Relaxed structures: Fm-3m NbN(100) on P-4m2 AlGaAs2(112) [zincblende (110)]

9 cells of NbN(100) on 2 of AlGaAs2(112), with [02-1] along [20-1]; the film is strained by +4.9% and −1.2% in the plane and −0.4% along its normal. The learned potential PET-MAD placed the film on the substrate, for up to three pairs of terminations. DFT then relaxed up to 6 Å on each side of the interface, with the rest of the substrate held and the rest of the film rigid, and the same atoms of each slab alone.

The strained slab of Fm-3m NbN(100) alone (54 N and 54 Nb atoms), relaxed in r2SCAN+rVV10:
108
Lattice="5.6511 8.0066 0 -5.6511 8.0066 0 0 0 25.6" pbc="T T F"
N -1.621 4.543 7.091
N 1.548 10.644 7.118
N 0.908 6.282 7.168
N -1.067 8.923 7.166
N 0.223 1.782 7.309
N 3.384 8.071 7.289
N -0.334 13.201 7.295
N -3.505 7.055 7.356
N -2.879 11.518 7.367
Nb 0.442 4.173 7.498
Nb 3.096 5.857 7.549
Nb -1.288 6.777 7.493
Nb 1.143 8.498 7.494
Nb 3.743 10.333 7.5
Nb -0.609 11 7.504
Nb 1.938 12.777 7.482
Nb -0.168 15.384 7.541
Nb -3.343 9.422 7.555
Nb -1.576 4.305 9.384
Nb -0.858 8.771 9.436
Nb 1.502 10.534 9.432
Nb 0.43 1.775 9.519
Nb 0.947 6.118 9.459
N -1.311 6.568 9.542
Nb 3.415 7.828 9.486
N 1.896 12.708 9.539
Nb -0.222 13.368 9.529
N 0.592 3.951 9.614
N 3.146 5.594 9.61
Nb -3.595 6.915 9.581
N 1.292 8.302 9.587
N -3.071 9.111 9.59
N 3.764 10.095 9.559
N -0.679 11.087 9.556
Nb -2.924 11.358 9.564
N -0.049 15.622 9.623
N -1.635 4.473 11.602
N 1.463 10.719 11.649
N 0.271 1.733 11.736
N 0.863 6.269 11.683
N -3.601 7.186 11.739
N 3.313 8.127 11.68
N -0.99 8.794 11.658
Nb -3.124 9.418 11.747
N -2.969 11.665 11.736
N -0.357 13.229 11.734
Nb 3.102 5.903 11.786
Nb -1.426 6.643 11.79
Nb 1.181 8.556 11.826
Nb 3.667 10.33 11.82
Nb -0.845 11.002 11.783
Nb 1.889 12.942 11.758
Nb -0.244 15.524 11.809
Nb 0.486 4.115 11.851
Nb 0.381 1.535 13.896
N 0.695 3.759 13.896
Nb -1.503 4.204 13.896
N 3.206 5.538 13.896
Nb 1.009 5.983 13.896
N -1.189 6.428 13.896
Nb -3.387 6.872 13.896
Nb 3.52 7.762 13.896
N 1.323 8.207 13.896
Nb -0.875 8.652 13.896
N -3.073 9.096 13.896
N 3.834 9.986 13.896
Nb 1.636 10.431 13.896
N -0.561 10.876 13.896
Nb -2.759 11.32 13.896
N 1.95 12.655 13.896
Nb -0.247 13.1 13.896
N 0.067 15.324 13.896
N 0.382 1.542 16.049
N -1.502 4.211 16.049
N 1.01 5.99 16.049
N -3.385 6.879 16.049
N 3.522 7.769 16.049
N -0.874 8.659 16.049
N 1.638 10.438 16.049
N -2.757 11.328 16.049
N -0.246 13.107 16.049
Nb 0.697 3.765 16.211
Nb 3.209 5.545 16.211
Nb -1.186 6.434 16.211
Nb 1.325 8.213 16.211
Nb -3.07 9.103 16.211
Nb 3.837 9.993 16.211
Nb -0.558 10.882 16.211
Nb 1.953 12.662 16.211
Nb 0.07 15.33 16.211
Nb 0.389 1.542 18.132
Nb -1.495 4.211 18.132
Nb 1.017 5.99 18.132
Nb -3.379 6.88 18.132
Nb 3.528 7.77 18.132
Nb -0.867 8.659 18.132
Nb 1.645 10.439 18.132
Nb -2.751 11.328 18.132
Nb -0.239 13.107 18.132
N 0.704 3.767 18.394
N 3.215 5.546 18.394
N -1.18 6.435 18.394
N 1.332 8.215 18.394
N -3.063 9.104 18.394
N 3.843 9.994 18.394
N -0.552 10.883 18.394
N 1.96 12.663 18.394
N 0.076 15.332 18.394
